Relaxed structures from a DFT study of one Ar atom in fluorosilicate glass (SiOF) with 7% F (modelled as Si36F8O68)

They can include metastable forms, forms that only their symmetry keeps from distorting, and reference structures, such as a clean host or a free molecule. Many lattices were held, and may come from another functional. Learned potentials proposed many of the starting structures, and made any amorphous part.

A cell of the film with one added Ar (1 Ar, 8 F, 68 O and 36 Si atoms), relaxed in r2SCAN+rVV10:
113
Lattice="11.5914 -0.0916 -0.1831 -0.0939 12.4355 0.1593 -0.1826 0.161 11.8605" pbc="T T T"
O 5.132 0.059 -0.053
Ar 2.203 0.713 0.034
O 2.031 8.629 0.241
O 10.654 0.753 0.291
F 5.896 7.173 0.282
Si 0.829 7.536 0.259
Si 8.915 4.268 0.402
O 1.445 6.058 0.462
O 8.918 11.09 0.548
Si 10.448 11.579 0.572
Si 2.834 5.313 0.746
Si 7.452 10.488 0.737
O 7.78 3.326 1.05
O 7.541 8.945 1.219
Si 6.23 3.02 1.303
O 2.533 3.828 1.295
O 11.427 7.796 1.294
Si 5.574 0.071 1.508
O 9.534 5.181 1.577
Si 6.576 7.71 1.605
O 6.605 11.35 1.831
O 6.155 1.528 1.877
F 3.612 6.133 1.858
O 11.112 11.188 1.983
O 7.398 6.507 2.286
F 5.662 4.024 2.384
F 0.834 2.315 2.545
O 5.431 8.176 2.639
O 4.216 12.271 2.647
Si 2.142 3.193 2.72
Si 8.806 5.938 2.818
Si 11.233 7.7 2.898
O 3.351 2.25 3.2
O 9.757 7.156 3.251
Si 10.747 10.667 3.462
O 11.282 9.152 3.574
Si 3.702 0.754 3.685
O 0.763 6.805 3.707
O 9.153 10.861 3.739
O 1.831 4.369 3.761
O 8.603 4.969 4.097
O 2.347 0.082 4.199
Si 5.257 7.878 4.212
F 5.282 6.323 4.499
Si 0.966 5.455 4.573
O 3.854 8.459 4.733
O 11.13 4.728 4.767
O -0.096 11.584 4.81
O 6.814 11.722 4.756
O 4.792 0.803 4.88
O 6.496 8.564 4.991
Si 8.363 11.36 5.071
Si 9.619 4.423 5.244
O 9.422 2.83 5.372
Si 1.395 11.652 5.401
O 9.214 0.201 5.524
O 2.006 10.164 5.519
Si 5.523 12.009 5.69
O 4.561 10.722 5.826
O 1.784 5.808 5.917
Si 3.453 9.547 5.859
O 8.336 10.122 6.123
Si 9.595 1.541 6.324
Si 7.438 8.794 6.274
O 8.383 7.518 6.446
O 9.352 5.128 6.68
O 11.116 1.507 6.871
O 1.405 12.336 6.859
O 2.982 3.816 7.243
O 6.033 12.386 7.173
O 3.386 8.839 7.301
Si 2.197 5.221 7.351
Si 8.935 6.449 7.512
O 8.571 1.664 7.553
F 6.522 8.965 7.557
Si 0.715 0.797 7.796
O 4.301 1.59 7.837
O 3.081 6.331 8.122
F 0.871 4.948 8.192
Si 5.445 0.572 8.333
Si 3.163 2.617 8.329
O 10.183 7.099 8.289
O 1.066 7.982 8.309
Si 2.684 7.884 8.387
O 1.776 1.81 8.463
O 7.764 6.137 8.582
Si 8 2.033 8.993
Si 11.281 8.04 8.968
O 10.866 9.616 8.97
O 7.858 3.619 9.132
O -0.029 12.268 9.078
O 6.562 1.341 9.206
O 4.735 11.846 9.44
O 3.63 3.277 9.726
Si 7.326 5.038 9.67
O 5.717 4.987 9.818
O 3.163 8.331 9.859
Si 0.069 10.905 9.923
O 8.992 1.504 10.146
O 1.627 10.472 10.073
F -0.111 2.364 10.33
Si 4.533 4.25 10.642
O -0.128 7.702 10.705
Si 2.637 9.481 10.871
Si 4.993 11.385 10.963
Si 10.206 2.049 11.055
O 8.06 5.333 11.094
O 6.471 10.746 11.179
O 11.041 11.031 11.212
O 3.563 5.367 11.29
O 3.892 10.302 11.424
O 9.906 3.49 11.693
O 5.199 3.349 11.811

A cell of the film with one added Ar (1 Ar, 8 F, 68 O and 36 Si atoms), relaxed in r2SCAN+rVV10:
113
Lattice="11.5914 -0.0916 -0.1831 -0.0939 12.4355 0.1593 -0.1826 0.161 11.8605" pbc="T T T"
O 4.945 0.055 0.029
O 10.718 0.752 0.248
Si 0.811 7.486 0.234
O 2.027 8.562 0.245
F 5.947 7.261 0.265
Si 8.905 4.23 0.374
O 1.414 6.002 0.451
O 8.87 11.193 0.597
Si 10.428 11.591 0.568
Si 2.837 5.319 0.746
Si 7.408 10.586 0.813
O 7.787 3.244 0.996
Si 6.216 3.047 1.254
O 2.614 3.812 1.276
O 11.394 7.759 1.256
O 7.506 9.051 1.322
Si 5.468 0.117 1.564
O 9.489 5.15 1.56
Si 6.576 7.766 1.625
O 6.027 1.592 1.886
F 3.561 6.165 1.875
O 6.55 11.452 1.891
O 11.095 11.198 1.976
F 5.705 4.128 2.289
O 7.406 6.557 2.286
F 0.916 2.252 2.454
O 5.389 8.161 2.639
Si 2.175 3.184 2.692
Si 8.792 5.926 2.805
O 4.155 12.291 2.752
Si 11.229 7.687 2.866
O 9.771 7.119 3.245
O 3.383 2.3 3.274
Si 10.738 10.661 3.449
O 11.267 9.143 3.533
O 1.777 4.365 3.689
O 0.784 6.823 3.676
O 9.147 10.854 3.747
Si 3.694 0.806 3.79
O 8.589 4.946 4.079
Si 5.247 7.851 4.212
O 2.326 0.194 4.344
Si 0.967 5.464 4.531
F 5.281 6.296 4.493
O 11.125 4.765 4.739
O 3.854 8.426 4.759
O -0.092 11.569 4.79
O 6.834 11.748 4.804
O 4.813 0.83 4.959
O 6.503 8.54 4.965
Si 8.377 11.348 5.092
Si 9.628 4.404 5.211
O 9.49 2.802 5.322
Si 1.375 11.645 5.433
O 2.026 10.17 5.466
O 9.26 0.167 5.551
Si 5.534 12.009 5.732
Si 3.46 9.55 5.847
O 4.574 10.716 5.797
O 1.82 5.785 5.86
O 8.338 10.091 6.124
Si 9.613 1.536 6.316
Si 7.44 8.759 6.253
O 8.381 7.48 6.419
O 9.357 5.084 6.657
O 11.111 1.499 6.931
O 1.323 12.222 6.932
O 3.008 3.806 7.213
O 6.015 12.328 7.237
Si 2.228 5.216 7.304
O 3.383 8.88 7.307
O 8.525 1.711 7.483
Si 8.95 6.413 7.48
F 6.513 8.914 7.532
Si 0.71 0.772 7.841
O 4.402 1.655 7.917
F 0.896 4.951 8.14
O 3.105 6.339 8.067
O 10.2 7.083 8.238
Si 3.189 2.633 8.328
O 1.073 7.964 8.264
Si 5.476 0.557 8.401
O 1.828 1.775 8.424
Si 2.689 7.884 8.361
O 7.788 6.082 8.552
Si 11.294 8.025 8.927
O 10.901 9.61 8.933
Si 8.046 2.004 8.976
O 7.796 3.57 9.16
O -0.023 12.295 9.173
O 6.669 1.217 9.27
O 4.679 11.879 9.506
O 3.568 3.354 9.723
Si 7.307 5.017 9.651
O 5.694 5.03 9.771
O 3.142 8.31 9.847
O 9.176 1.527 10.018
Si 0.056 10.888 9.95
O 1.612 10.462 10.13
Ar 8.254 8.609 10.285
F 0.069 2.418 10.42
Si 4.518 4.303 10.615
O -0.115 7.673 10.662
Si 2.624 9.44 10.885
Si 10.313 2.068 11.022
Si 4.914 11.408 11.03
O 8.033 5.305 11.082
O 10.963 10.962 11.219
O 3.588 5.43 11.303
O 6.417 10.848 11.263
O 3.884 10.245 11.446
O 5.212 3.377 11.747
O 9.922 3.49 11.658

A cell of the film with one added Ar (1 Ar, 8 F, 68 O and 36 Si atoms), relaxed in r2SCAN+rVV10:
113
Lattice="11.5914 -0.0916 -0.1831 -0.0939 12.4355 0.1593 -0.1826 0.161 11.8605" pbc="T T T"
O 4.979 0.02 0.011
O 10.849 0.704 0.15
Si 0.813 7.508 0.24
O 2.044 8.568 0.231
F 5.963 7.235 0.25
Si 8.913 4.238 0.384
O 1.399 6.019 0.466
Si 10.478 11.565 0.55
O 8.906 11.21 0.553
Si 2.816 5.322 0.747
Si 7.454 10.569 0.756
O 7.706 3.315 0.916
O 7.57 9.021 1.231
Si 6.169 3.033 1.253
O 2.573 3.819 1.278
O 11.402 7.788 1.263
Si 5.506 0.082 1.545
O 9.49 5.112 1.607
Si 6.613 7.766 1.59
O 6.075 1.557 1.862
F 3.565 6.157 1.869
O 6.587 11.409 1.852
O 11.088 11.196 1.99
F 5.673 4.075 2.335
O 7.414 6.553 2.281
F 0.907 2.225 2.456
O 5.442 8.212 2.605
Ar 9.328 1.479 2.7
Si 2.16 3.167 2.689
O 4.193 12.271 2.74
Si 8.79 5.921 2.828
Si 11.229 7.687 2.871
O 3.385 2.279 3.234
O 9.769 7.122 3.247
Si 10.745 10.656 3.466
O 11.28 9.139 3.551
O 1.757 4.327 3.71
O 0.771 6.795 3.663
Si 3.712 0.793 3.766
O 9.157 10.831 3.788
O 8.573 4.959 4.115
Si 5.27 7.903 4.176
O 2.347 0.179 4.328
Si 0.947 5.444 4.531
F 5.294 6.348 4.457
O 3.873 8.484 4.709
O 11.104 4.754 4.757
O -0.082 11.579 4.796
O 6.841 11.751 4.804
O 4.824 0.836 4.94
O 6.514 8.584 4.956
Si 8.382 11.352 5.12
Si 9.608 4.42 5.254
O 9.452 2.825 5.409
Si 1.384 11.659 5.439
O 2.028 10.182 5.491
O 9.255 0.175 5.587
Si 5.543 12.023 5.733
Si 3.468 9.559 5.844
O 4.576 10.735 5.833
O 1.799 5.788 5.856
O 8.325 10.113 6.17
Si 7.424 8.782 6.267
Si 9.597 1.537 6.37
O 8.362 7.5 6.428
O 9.344 5.118 6.691
O 1.326 12.255 6.932
O 11.101 1.504 6.965
O 2.969 3.787 7.181
O 6.036 12.366 7.23
Si 2.2 5.201 7.293
O 3.382 8.834 7.277
Si 8.922 6.446 7.505
F 6.479 8.919 7.533
O 8.522 1.678 7.551
Si 0.705 0.778 7.863
O 4.357 1.633 7.878
F 0.868 4.938 8.129
O 3.085 6.311 8.065
Si 3.172 2.632 8.31
O 10.168 7.108 8.271
Si 2.682 7.86 8.347
O 1.063 7.951 8.266
Si 5.456 0.572 8.386
O 1.814 1.782 8.46
O 7.752 6.131 8.574
Si 11.288 8.031 8.936
O 10.898 9.615 8.931
Si 8.006 2.025 9.018
O 7.821 3.606 9.162
O -0.016 12.288 9.195
O 6.594 1.291 9.278
O 4.689 11.868 9.481
O 3.59 3.375 9.679
Si 7.335 5.047 9.684
O 3.15 8.286 9.827
O 5.73 5.026 9.87
Si 0.081 10.87 9.951
O 9.07 1.515 10.112
O 1.643 10.446 10.094
F -0.054 2.495 10.286
Si 4.5 4.3 10.631
O -0.119 7.69 10.672
Si 2.647 9.425 10.862
Si 10.292 2.057 11.011
Si 4.947 11.384 10.998
O 8.139 5.35 11.068
O 6.459 10.829 11.207
O 11.024 10.885 11.242
O 3.55 5.428 11.291
O 3.92 10.217 11.412
O 9.918 3.438 11.741
O 5.094 3.341 11.791

A cell of the film with one added Ar (1 Ar, 8 F, 68 O and 36 Si atoms), relaxed in r2SCAN+rVV10:
113
Lattice="11.5914 -0.0916 -0.1831 -0.0939 12.4355 0.1593 -0.1826 0.161 11.8605" pbc="T T T"
O 4.99 -0.018 -0.033
O 10.686 0.771 0.185
F 5.946 7.209 0.317
Si 0.878 7.448 0.273
O 2.148 8.464 0.294
Si 8.895 4.256 0.378
O 1.427 5.949 0.527
O 8.939 11.141 0.624
Si 10.474 11.621 0.613
Si 2.881 5.29 0.72
Si 7.467 10.543 0.795
O 7.79 3.291 1.053
O 2.72 3.744 1.168
Si 6.218 3.05 1.253
O 11.44 7.789 1.251
O 7.553 9.001 1.286
Si 5.493 0.078 1.508
O 9.535 5.161 1.55
Si 6.612 7.738 1.65
O 6.047 1.56 1.803
F 3.644 6.106 1.845
O 6.576 11.411 1.85
O 11.114 11.37 2.066
F 0.854 2.312 2.276
F 5.661 4.056 2.339
O 7.443 6.534 2.32
Si 2.146 3.184 2.563
O 5.455 8.175 2.682
O 4.167 12.281 2.688
Si 8.851 5.924 2.812
Si 11.258 7.747 2.86
O 3.256 2.236 3.239
O 9.82 7.131 3.236
O 1.727 4.473 3.421
O 11.246 9.214 3.493
Si 10.722 10.732 3.488
Si 3.651 0.751 3.734
O 0.851 6.946 3.692
O 9.125 10.902 3.754
O 8.674 4.942 4.089
Si 5.268 7.887 4.255
Si 1.044 5.525 4.431
O 2.251 12.451 4.457
F 5.305 6.335 4.554
O 11.202 4.894 4.742
O 3.854 8.463 4.751
O 6.78 11.744 4.768
O 4.765 0.838 4.91
O -0.129 11.566 4.895
O 6.489 8.591 5.049
Si 8.333 11.403 5.083
Si 9.727 4.469 5.24
Ar 1.11 2.462 5.37
O 9.661 2.865 5.403
O 9.172 0.267 5.505
Si 1.361 11.603 5.492
O 1.968 10.111 5.59
O 2.024 5.706 5.701
Si 5.493 12.031 5.706
O 4.517 10.751 5.816
Si 3.448 9.545 5.88
O 8.33 10.171 6.145
Si 7.454 8.829 6.313
Si 9.564 1.568 6.363
O 8.413 7.56 6.468
O 9.408 5.166 6.668
O 1.32 12.257 6.966
O 10.951 1.348 7.155
O 3.107 3.793 7.221
Si 2.302 5.188 7.195
O 6.016 12.363 7.194
O 3.445 8.848 7.328
O 8.385 1.824 7.422
Si 8.978 6.474 7.513
F 6.563 8.991 7.614
Si 0.695 0.75 7.927
O 4.328 1.56 7.938
F 0.893 4.932 7.9
O 3.099 6.317 8.022
Si 3.186 2.618 8.343
O 10.216 7.129 8.3
O 1.1 7.989 8.273
Si 5.467 0.519 8.388
O 1.774 1.846 8.419
Si 2.715 7.855 8.362
O 7.816 6.126 8.579
Si 7.988 2.045 8.954
Si 11.343 8.035 8.977
O 10.942 9.614 9.056
O 7.766 3.603 9.209
O 6.624 1.237 9.261
O 0.123 12.263 9.316
O 4.747 11.774 9.465
O 3.604 3.328 9.73
O 5.684 5.085 9.736
Si 7.299 5.067 9.668
O 9.16 1.534 9.934
O 3.19 8.223 9.854
Si 0.156 10.853 10.074
O 1.7 10.381 10.213
F 0.035 2.461 10.379
Si 4.53 4.332 10.588
O -0.018 7.632 10.688
Si 2.725 9.344 10.923
Si 10.276 2.084 10.961
Si 5.001 11.323 10.992
O 7.998 5.348 11.114
O 3.574 5.461 11.237
O 6.523 10.807 11.219
O 4.015 10.131 11.44
O 11.095 10.943 11.354
O 9.867 3.496 11.607
O 5.255 3.448 11.734

A cell of the film with one added Ar (1 Ar, 8 F, 68 O and 36 Si atoms), relaxed in r2SCAN+rVV10:
113
Lattice="11.5914 -0.0916 -0.1831 -0.0939 12.4355 0.1593 -0.1826 0.161 11.8605" pbc="T T T"
O 4.987 0.03 -0.023
Si 0.801 7.504 0.248
O 2.009 8.59 0.237
O 10.65 0.763 0.304
F 5.892 7.189 0.257
Si 8.885 4.237 0.383
O 1.411 6.026 0.471
O 8.875 11.136 0.567
Si 10.417 11.593 0.587
Si 2.819 5.309 0.746
Si 7.412 10.521 0.747
O 7.77 3.248 1.003
O 7.515 8.972 1.211
Si 6.209 3.004 1.276
O 2.557 3.807 1.272
O 11.388 7.779 1.271
Si 5.487 0.063 1.522
O 9.479 5.145 1.574
Si 6.558 7.727 1.586
O 6.54 11.363 1.837
O 6.073 1.523 1.864
F 3.576 6.13 1.872
O 11.074 11.191 1.996
O 7.373 6.525 2.276
F 5.694 4.036 2.359
F 0.857 2.252 2.456
O 5.401 8.188 2.61
Si 2.128 3.169 2.684
O 4.155 12.261 2.694
Si 8.768 5.925 2.809
Si 11.204 7.687 2.877
O 3.341 2.263 3.225
O 9.735 7.132 3.236
Si 10.709 10.653 3.467
O 11.245 9.137 3.557
Si 3.663 0.765 3.726
O 1.748 4.34 3.702
O 0.747 6.803 3.679
O 9.115 10.842 3.746
O 8.565 4.963 4.093
Si 5.238 7.882 4.183
O 2.294 0.13 4.252
Si 0.935 5.446 4.537
F 5.264 6.327 4.462
O 3.84 8.458 4.718
O 11.094 4.755 4.761
O -0.132 11.56 4.819
O 6.786 11.728 4.771
O 4.759 0.804 4.915
O 6.483 8.565 4.957
Si 8.334 11.353 5.079
Si 9.591 4.42 5.235
O 9.431 2.821 5.349
Si 1.356 11.64 5.413
O 9.198 0.191 5.521
O 1.992 10.16 5.479
Si 5.498 12.007 5.711
Si 3.431 9.541 5.844
O 4.54 10.714 5.834
O 1.794 5.775 5.861
Ar 6.144 3.718 6.035
O 8.302 10.113 6.131
Si 9.58 1.536 6.313
Si 7.404 8.781 6.258
O 8.34 7.5 6.434
O 9.321 5.113 6.676
O 11.094 1.488 6.882
O 1.355 12.272 6.893
O 2.957 3.794 7.232
O 6.009 12.375 7.194
Si 2.169 5.199 7.311
O 3.343 8.828 7.281
O 8.536 1.681 7.521
Si 8.899 6.436 7.503
F 6.469 8.939 7.529
Si 0.688 0.773 7.811
O 4.324 1.617 7.886
F 0.819 4.933 8.117
O 3.03 6.317 8.094
Si 3.143 2.614 8.337
O 10.137 7.103 8.28
O 1.016 7.98 8.275
Si 5.446 0.568 8.364
O 1.77 1.78 8.449
Si 2.634 7.869 8.359
O 7.734 6.115 8.577
Si 8.016 2.016 8.988
Si 11.246 8.032 8.958
O 10.836 9.61 8.993
O -0.059 12.269 9.112
O 6.602 1.28 9.24
O 7.826 3.594 9.154
O 4.692 11.854 9.455
O 3.563 3.306 9.734
Si 7.29 5.02 9.665
O 5.679 4.982 9.79
O 3.106 8.302 9.836
Si 0.037 10.899 9.948
O 9.088 1.51 10.079
O 1.596 10.464 10.097
F 0 2.358 10.425
Si 4.497 4.265 10.633
O -0.14 7.666 10.685
Si 2.605 9.448 10.864
Si 4.934 11.379 10.976
Si 10.252 2.055 11.052
O 8.011 5.317 11.097
O 6.435 10.798 11.19
O 11.006 11.025 11.235
O 3.554 5.399 11.293
O 3.882 10.24 11.405
O 9.902 3.499 11.66
O 5.174 3.359 11.792

A cell of the film (8 F, 68 O and 36 Si atoms), relaxed in r2SCAN+rVV10:
112
Lattice="11.5914 -0.0916 -0.1831 -0.0939 12.4355 0.1593 -0.1826 0.161 11.8605" pbc="T T T"
O 5.007 0.039 -0.013
O 2.028 8.6 0.244
O 10.663 0.771 0.312
F 5.91 7.196 0.266
Si 0.821 7.513 0.251
Si 8.918 4.234 0.382
O 1.431 6.035 0.475
O 8.89 11.144 0.57
Si 10.432 11.6 0.588
Si 2.837 5.318 0.757
Si 7.429 10.527 0.753
O 7.804 3.223 0.969
O 7.534 8.979 1.218
Si 6.243 3.004 1.266
O 2.573 3.814 1.275
O 11.405 7.786 1.271
Si 5.508 0.07 1.531
O 9.494 5.13 1.589
Si 6.579 7.732 1.594
O 6.559 11.368 1.845
O 6.096 1.531 1.871
F 3.587 6.134 1.891
O 11.094 11.191 1.994
F 5.755 4.054 2.344
O 7.398 6.53 2.278
F 0.887 2.239 2.452
O 5.424 8.186 2.623
Si 2.147 3.169 2.686
O 4.179 12.271 2.706
Si 8.787 5.924 2.817
Si 11.225 7.691 2.878
O 3.368 2.276 3.231
O 9.76 7.129 3.238
Si 10.733 10.658 3.467
O 11.263 9.141 3.56
Si 3.691 0.78 3.737
O 1.75 4.336 3.702
O 0.773 6.81 3.676
O 9.141 10.853 3.751
O 8.579 4.97 4.107
Si 5.269 7.883 4.197
O 2.322 0.148 4.264
Si 0.957 5.456 4.538
F 5.305 6.329 4.485
O 3.871 8.456 4.734
O 11.113 4.783 4.777
O -0.103 11.567 4.813
O 6.818 11.742 4.781
O 4.789 0.817 4.925
O 6.514 8.576 4.963
Si 8.364 11.363 5.087
Si 9.612 4.431 5.245
O 9.467 2.83 5.348
Si 1.383 11.646 5.413
O 9.234 0.198 5.531
O 2.022 10.167 5.472
Si 5.526 12.017 5.718
Si 3.459 9.55 5.848
O 4.568 10.724 5.832
O 1.829 5.782 5.854
O 8.334 10.123 6.138
Si 9.612 1.548 6.316
Si 7.433 8.793 6.265
O 8.365 7.509 6.444
O 9.332 5.114 6.689
O 11.124 1.502 6.893
O 1.373 12.269 6.896
O 2.998 3.81 7.231
O 6.035 12.376 7.204
Si 2.204 5.21 7.305
O 3.365 8.85 7.291
O 8.556 1.707 7.512
Si 8.92 6.443 7.513
F 6.497 8.955 7.535
Si 0.72 0.781 7.813
O 4.387 1.655 7.902
F 0.853 4.938 8.107
O 3.056 6.333 8.091
Si 3.184 2.631 8.338
O 10.163 7.108 8.285
O 1.039 7.991 8.276
Si 5.485 0.577 8.377
O 1.817 1.783 8.437
Si 2.656 7.884 8.363
O 7.757 6.124 8.588
Si 8.053 2.025 8.99
Si 11.269 8.043 8.96
O 10.858 9.621 8.992
O -0.028 12.284 9.118
O 7.83 3.599 9.16
O 6.657 1.259 9.257
O 4.71 11.872 9.464
O 3.579 3.33 9.739
Si 7.312 5.03 9.676
O 5.701 5.001 9.807
O 3.125 8.311 9.842
Si 0.058 10.91 9.949
O 9.153 1.534 10.057
O 1.615 10.473 10.104
F 0.067 2.355 10.457
Si 4.518 4.279 10.643
O -0.117 7.678 10.687
Si 2.624 9.457 10.87
Si 4.951 11.391 10.983
Si 10.3 2.067 11.056
O 8.045 5.323 11.102
O 6.45 10.803 11.197
O 11.019 11.037 11.232
O 3.58 5.413 11.31
O 3.899 10.251 11.411
O 9.948 3.514 11.656
O 5.192 3.36 11.792

A cell of the film with one added Ar (1 Ar, 8 F, 68 O and 36 Si atoms), relaxed in r2SCAN+rVV10:
113
Lattice="11.8931 -0.1358 -0.2051 -0.1372 11.8298 0.1637 -0.206 0.1629 12.0272" pbc="T T T"
F 10.097 0.432 0.019
O 5.886 3.293 0.054
O 11.103 3.765 0.192
Si 0.657 3.235 0.662
O 0.498 1.634 0.811
F 3.161 11.783 0.773
O 7.158 8.008 0.864
O 6.11 5.606 1.288
O 2.327 7.024 1.328
Si 5.582 4.08 1.429
O 3.994 4.043 1.775
O 1.307 3.899 1.964
Si 6.574 6.994 1.969
Si 3.335 11.437 2.3
O 4.246 10.109 2.421
O 6.408 3.356 2.614
O 5.27 7.673 2.629
F 9.873 2.139 2.813
Si 2.696 4.096 2.757
O 4.172 0.877 2.857
Si 2.071 6.969 2.92
O 1.892 11.15 2.936
O 11.625 0.317 3.071
O 7.707 6.728 3.096
O 0.495 7.158 3.222
O 11.684 9.55 3.342
Si 4.373 8.789 3.352
O 2.617 5.546 3.471
O 2.909 8.164 3.637
O 2.755 2.899 3.844
Si 0.567 11.063 3.838
Si 10.555 1.196 3.881
Si 11.56 8.058 3.945
O 10.012 7.632 4.015
Si 3.832 1.743 4.193
Si 6.534 3.018 4.176
O 7.62 1.873 4.426
Si 8.469 7.364 4.379
O 9.496 0.188 4.594
O 5.136 2.483 4.759
O 7.722 8.734 4.783
O 5.072 9.19 4.754
O 6.82 11.159 4.863
O 11.251 2.118 4.988
O 6.963 4.335 4.989
Si 7.996 0.488 5.13
O 3.301 0.738 5.315
Si 6.51 9.644 5.311
O 0.933 11.207 5.415
O 0.389 8.204 5.589
F 9.462 4.037 5.699
O 8.387 6.379 5.665
Si 8.121 4.828 5.988
Si 2.038 0.273 6.2
O 0.626 4.119 6.514
Si 0.077 2.597 6.586
O 7.935 0.616 6.735
O 1.313 1.582 6.781
F 6.437 9.554 6.89
Si 0.246 8.098 7.18
O 10.752 8.702 7.389
O 7.728 4.489 7.505
O 2.708 5.476 7.496
O 0.242 6.532 7.547
O 10.979 2.3 7.639
Si 1.106 5.176 7.624
O 2.463 11.224 7.571
F 11.29 11.189 7.788
O 1.478 8.8 7.956
Si 8.229 0.023 8.2
O 5.199 4.738 8.166
O 8.879 10.429 8.229
Si 10.41 9.96 8.329
Si 3.881 5.545 8.62
Si 2.295 10.039 8.623
Si 6.699 4.574 8.744
F 9.369 6.793 8.703
O 4.32 7.063 8.892
O 9.125 1.08 9.018
Si 10.41 2.049 9.111
O 0.861 4.528 9.094
O 3.764 9.562 9.065
O 6.737 11.65 9.216
Ar 3.527 1.781 9.427
O 7.132 5.862 9.642
O 6.774 3.251 9.669
O 9.964 3.453 9.782
Si 4.248 8.292 9.929
O 10.86 9.682 9.852
O 1.495 10.525 9.943
O 3.291 4.925 10.009
Si 8.521 6.607 10.025
O 11.461 1.303 10.109
Si 1.728 4.819 10.429
O 8.244 8.065 10.636
O 5.681 8.542 10.582
Si 6.439 11.626 10.808
Si 0.317 10.048 10.935
O 9.372 5.693 11.043
F 4.899 11.329 11.009
O 1.239 6.222 11.072
O 3.197 7.989 11.12
Si 6.91 2.823 11.234
Si 9.639 4.106 11.232
O 6.891 1.213 11.335
Si 7.029 8.803 11.413
O 1.479 3.631 11.463
O 7.264 10.407 11.496
Si 11.414 0.686 11.611
O 0.713 8.698 11.713
O 8.307 3.402 11.827
Si 1.821 7.531 11.817
O 0.029 11.186 12.038

A cell of the film with one added Ar (1 Ar, 8 F, 68 O and 36 Si atoms), relaxed in r2SCAN+rVV10:
113
Lattice="11.8931 -0.1358 -0.2051 -0.1372 11.8298 0.1637 -0.206 0.1629 12.0272" pbc="T T T"
F 10.074 0.465 -0.036
O 5.884 3.301 0.043
O 11.099 3.77 0.192
Si 0.647 3.227 0.665
O 0.475 1.627 0.81
O 7.131 7.991 0.835
F 3.163 11.785 0.797
O 6.104 5.599 1.304
O 2.324 7.03 1.325
Si 5.574 4.073 1.425
O 3.985 4.034 1.763
O 1.3 3.885 1.968
Si 6.574 6.992 1.967
Ar 8.836 10.326 2.211
Si 3.351 11.44 2.322
O 4.258 10.109 2.432
O 6.395 3.334 2.602
O 5.281 7.674 2.644
F 9.867 2.106 2.81
Si 2.693 4.089 2.753
O 4.196 0.876 2.876
Si 2.075 6.968 2.917
O 1.915 11.161 2.974
O 11.634 0.306 3.092
O 7.724 6.742 3.082
O 0.499 7.154 3.219
Si 4.381 8.788 3.364
O 2.62 5.542 3.462
O 2.915 8.16 3.637
O -0.169 9.683 3.577
O 2.76 2.897 3.844
Si 10.569 1.197 3.894
Si 0.588 11.067 3.871
O 10.018 7.649 4.011
Si 11.572 8.051 3.951
Si 3.841 1.747 4.206
Si 6.537 3.001 4.162
O 7.611 1.841 4.391
Si 8.482 7.352 4.38
O 9.526 0.209 4.655
O 5.14 2.494 4.772
O 7.712 8.69 4.839
O 5.075 9.193 4.768
O 6.858 11.131 4.893
O 11.281 2.146 4.965
O 6.988 4.317 4.966
Si 8.007 0.488 5.144
O 3.309 0.748 5.331
Si 6.513 9.625 5.343
O 0.944 11.222 5.451
O 8.433 6.34 5.646
O 0.397 8.165 5.596
F 9.468 3.982 5.705
Si 8.139 4.798 5.976
Si 2.045 0.306 6.227
O 0.59 4.159 6.515
Si 0.075 2.626 6.579
O 7.921 0.662 6.744
O 1.326 1.63 6.783
F 6.414 9.545 6.921
Si 0.242 8.113 7.187
O 10.741 8.722 7.366
O 7.73 4.478 7.493
O 2.698 5.46 7.491
O 10.969 2.303 7.623
Si 1.093 5.19 7.639
O 0.25 6.56 7.605
O 2.464 11.286 7.622
F 11.293 11.205 7.788
O 1.464 8.851 7.941
O 5.204 4.744 8.149
Si 8.227 0.047 8.198
O 8.875 10.453 8.206
Si 10.404 9.976 8.313
Si 3.872 5.522 8.614
Si 2.288 10.068 8.636
Si 6.701 4.573 8.731
F 9.377 6.801 8.698
O 4.275 7.046 8.898
O 9.131 1.088 9.025
Si 10.419 2.055 9.103
O 0.855 4.515 9.098
O 3.754 9.561 9.054
O 6.732 11.67 9.203
O 7.137 5.864 9.623
O 6.769 3.253 9.66
O 9.975 3.459 9.778
O 10.848 9.682 9.835
Si 4.223 8.288 9.918
O 3.294 4.862 9.99
Si 8.522 6.613 10.015
O 1.491 10.522 9.969
O 11.479 1.307 10.091
Si 1.732 4.795 10.428
O 8.234 8.072 10.622
O 5.666 8.521 10.552
Si 6.41 11.641 10.787
Si 0.296 10.039 10.936
O 9.369 5.699 11.037
F 4.859 11.384 10.954
O 1.265 6.208 11.067
O 3.181 8.012 11.122
Si 6.909 2.827 11.227
Si 9.64 4.112 11.227
O 6.885 1.216 11.331
Si 7.003 8.796 11.389
O 1.472 3.615 11.468
O 7.207 10.403 11.471
Si 11.403 0.688 11.592
O 0.682 8.679 11.705
O 8.306 3.406 11.816
Si 1.811 7.53 11.813
O -0.009 11.177 12.038
